Relaxed structures: In0.5625Ga0.4375As/In0.625Al0.0625Ga0.3125As on InP(001)

Each layer is strained to the substrate's lattice, and an alloy is one quasirandom cell.

A superlattice of the two layers (Al2As48Ga18In28), relaxed in r2SCAN:
96
Lattice="8.3226 0 0 0 8.3226 0 0 0 35.61" pbc="T T T"
In 8.304 4.164 0.745
Ga 4.18 4.17 0.809
In 4.181 8.319 0.819
In 8.299 8.314 0.812
As 2.159 4.235 2.206
As 6.166 4.153 2.28
As 6.242 0.014 2.44
As 2.077 8.236 2.366
Ga 6.23 2.14 3.741
Ga 2.093 6.18 3.703
Ga 6.229 6.19 3.706
In 2.092 2.13 3.767
As 8.319 6.139 5.063
As 4.164 6.15 5.082
As 4.276 2.177 5.215
As 8.208 2.184 5.196
Ga 4.199 4.207 6.592
Ga 8.284 4.205 6.589
In 4.199 8.284 6.611
In 8.278 8.283 6.613
As 2.081 4.171 7.902
As 6.241 4.27 8.023
As 2.087 0.01 8.115
As 6.227 8.219 8.235
In 6.227 2.144 9.597
In 2.103 2.157 9.589
In 2.101 6.185 9.582
Ga 6.229 6.182 9.585
As 8.217 6.209 11.006
As 0.006 2.098 11.135
As 4.273 6.132 11.082
As 4.164 2.198 11.21
Ga 4.207 4.209 12.621
In 4.202 8.284 12.606
In 8.277 8.272 12.614
In 8.286 4.2 12.661
As 2.199 4.285 14.039
As 2.081 8.199 14.128
As 6.128 4.172 14.168
As 6.236 0 14.257
In 2.118 2.107 15.505
Ga 6.194 2.111 15.569
Ga 2.124 6.212 15.559
Ga 6.202 6.221 15.578
As 8.237 2.18 16.929
As 0.005 6.142 16.883
As 4.159 6.244 17.006
As 4.238 2.076 17.053
Al 4.174 4.165 18.379
Ga 8.304 4.167 18.354
Ga 4.176 8.316 18.395
In 8.308 8.314 18.381
As 2.077 4.143 19.698
As 6.241 4.167 19.734
As 2.187 0.022 19.824
As 6.135 0.004 19.859
In 2.119 6.203 21.316
In 2.117 2.126 21.388
In 6.203 2.128 21.392
In 6.205 6.204 21.362
As 0.012 6.242 22.842
As 0.001 2.076 22.925
As 4.159 2.196 23.046
As 4.149 6.139 22.963
In 0.003 4.199 24.453
Ga 4.158 4.211 24.466
In 0.003 8.279 24.46
In 4.158 8.29 24.463
As 2.183 4.255 25.929
As 6.139 4.256 25.924
As 2.079 8.221 26.044
As 6.243 8.22 26.038
In 2.119 2.111 27.442
In 6.204 2.111 27.442
Ga 2.116 6.201 27.441
Ga 6.206 6.202 27.439
As 0 6.134 28.777
As 0.002 2.182 28.948
As 4.161 6.226 28.885
As 4.16 2.074 29.057
Ga 0.002 4.2 30.313
Al 4.159 4.185 30.326
In 0.004 8.277 30.329
Ga 4.16 8.276 30.325
As 2.084 4.19 31.677
As 6.24 4.18 31.663
As 2.195 8.299 31.786
As 6.13 8.308 31.773
In 2.124 2.119 33.297
In 6.2 2.118 33.296
In 2.128 6.208 33.345
In 6.201 6.207 33.306
As 0 2.059 34.817
As 8.307 6.26 34.821
As 4.163 2.188 34.957
As 4.186 6.139 34.962
